Relaxed structures: InAs/In0.25Al0.25Ga0.5As on In0.625Al0.375As(001)

Each layer is strained to the substrate's lattice, and an alloy is one quasirandom cell.

Bulk In0.25Al0.25Ga0.5As, strained in its (001) plane (4 Al, 16 As, 8 Ga and 4 In atoms), relaxed in r2SCAN+rVV10:
32
Lattice="8.3835 0 0 0 8.3835 0 0 0 11.1934" pbc="T T T"
Ga 4.205 0.019 0.689
In 8.359 0.01 0.678
Ga 4.204 4.175 0.68
Ga 8.365 4.17 0.655
As 2.103 4.1 1.993
As 2.197 0.094 2.077
As 6.273 4.19 2.077
As 6.174 -0.001 2.165
Ga 2.15 2.118 3.463
Al 6.243 2.114 3.469
In 2.151 6.267 3.478
Al 6.233 6.269 3.475
As 0.005 2.097 4.719
As 8.282 6.29 4.803
As 4.196 2.11 4.919
As 4.291 6.278 5.007
Al 4.207 0.017 6.332
In 8.369 0.023 6.319
Ga 4.208 4.173 6.327
In 8.369 4.171 6.316
As 6.192 0.01 7.804
As 2.199 4.193 7.751
As 6.183 4.184 7.782
As 2.188 8.383 7.774
Ga 2.147 2.111 9.114
Ga 6.241 2.112 9.118
Ga 2.148 6.273 9.126
Al 6.244 6.274 9.126
As 8.374 2.181 10.387
As 0.002 6.193 10.411
As 4.205 2.096 10.517
As 4.195 6.29 10.542

A superlattice of the two layers (6 Al, 48 As, 12 Ga and 30 In atoms), relaxed in r2SCAN:
96
Lattice="8.3835 0 0 0 8.3835 0 0 0 35.5841" pbc="T T T"
In 4.208 0.03 0.802
In 8.365 0.026 0.798
In 4.208 4.166 0.845
In 8.364 4.168 0.803
As 2.093 0.005 2.347
As 6.288 0.024 2.388
As 2.083 4.19 2.363
As 6.298 4.172 2.405
In 2.091 2.094 3.933
In 2.092 6.293 3.924
In 6.291 6.294 3.934
In 6.292 2.094 3.975
As 0.011 2.096 5.52
As 4.18 2.097 5.51
As 0.003 6.292 5.502
As 4.188 6.29 5.494
In 0.003 4.198 7.075
In 4.188 4.197 7.07
In 0.003 8.381 7.076
In 4.188 8.382 7.07
As 2.096 0 8.639
As 6.286 0.001 8.634
As 2.097 4.195 8.643
As 6.286 4.194 8.638
In 2.094 2.095 10.206
In 6.288 2.095 10.205
In 2.094 6.292 10.205
In 6.288 6.292 10.204
As 0 2.093 11.778
As 4.19 2.086 11.771
As 0.001 6.293 11.772
As 4.189 6.3 11.765
In 0.002 4.197 13.337
In 4.187 4.197 13.313
In 0.002 8.381 13.351
In 4.187 8.381 13.353
As 2.109 4.197 14.892
As 6.272 4.205 14.876
As 2.092 8.379 14.933
As 6.289 8.37 14.918
In 6.27 2.116 16.435
In 2.111 2.115 16.475
In 2.112 6.268 16.491
In 6.268 6.267 16.485
As 4.213 2.095 18.049
As 8.36 2.192 17.993
As 8.38 6.184 18.039
As 4.191 6.289 18.098
Ga 4.211 0.024 19.427
Ga 4.21 4.168 19.417
In 8.352 0.014 19.458
Ga 8.358 4.166 19.451
As 2.207 0.096 20.833
As 2.116 4.098 20.755
As 6.257 4.188 20.85
As 6.163 0 20.932
Ga 2.158 2.115 22.228
Al 6.237 2.111 22.24
In 2.158 6.269 22.238
Al 6.225 6.27 22.243
As 0.006 2.095 23.482
As 8.285 6.289 23.562
As 4.197 2.106 23.694
As 4.29 6.278 23.779
Al 4.207 0.015 25.104
In 8.37 0.021 25.085
Ga 4.209 4.172 25.097
In 8.37 4.171 25.081
As 2.202 4.192 26.52
As 2.19 8.381 26.542
As 6.193 0.008 26.572
As 6.183 4.183 26.551
Ga 2.152 2.11 27.883
Ga 6.24 2.11 27.888
Ga 2.153 6.271 27.894
Al 6.242 6.273 27.894
As 8.377 2.18 29.145
As 0.003 6.191 29.167
As 4.207 2.094 29.298
As 4.197 6.289 29.321
In 8.362 0.007 30.621
Ga 8.367 4.169 30.6
Ga 4.209 0.017 30.671
Ga 4.208 4.174 30.659
As 2.18 0.089 32.044
As 2.085 4.102 31.954
As 6.298 4.19 32.039
As 6.201 8.381 32.13
Ga 2.108 2.118 33.423
Al 6.28 2.114 33.43
In 2.111 6.263 33.449
Al 6.275 6.267 33.439
As 0.001 2.099 34.759
As 4.194 2.122 34.785
As 4.299 6.268 34.886
As 8.279 6.286 34.852
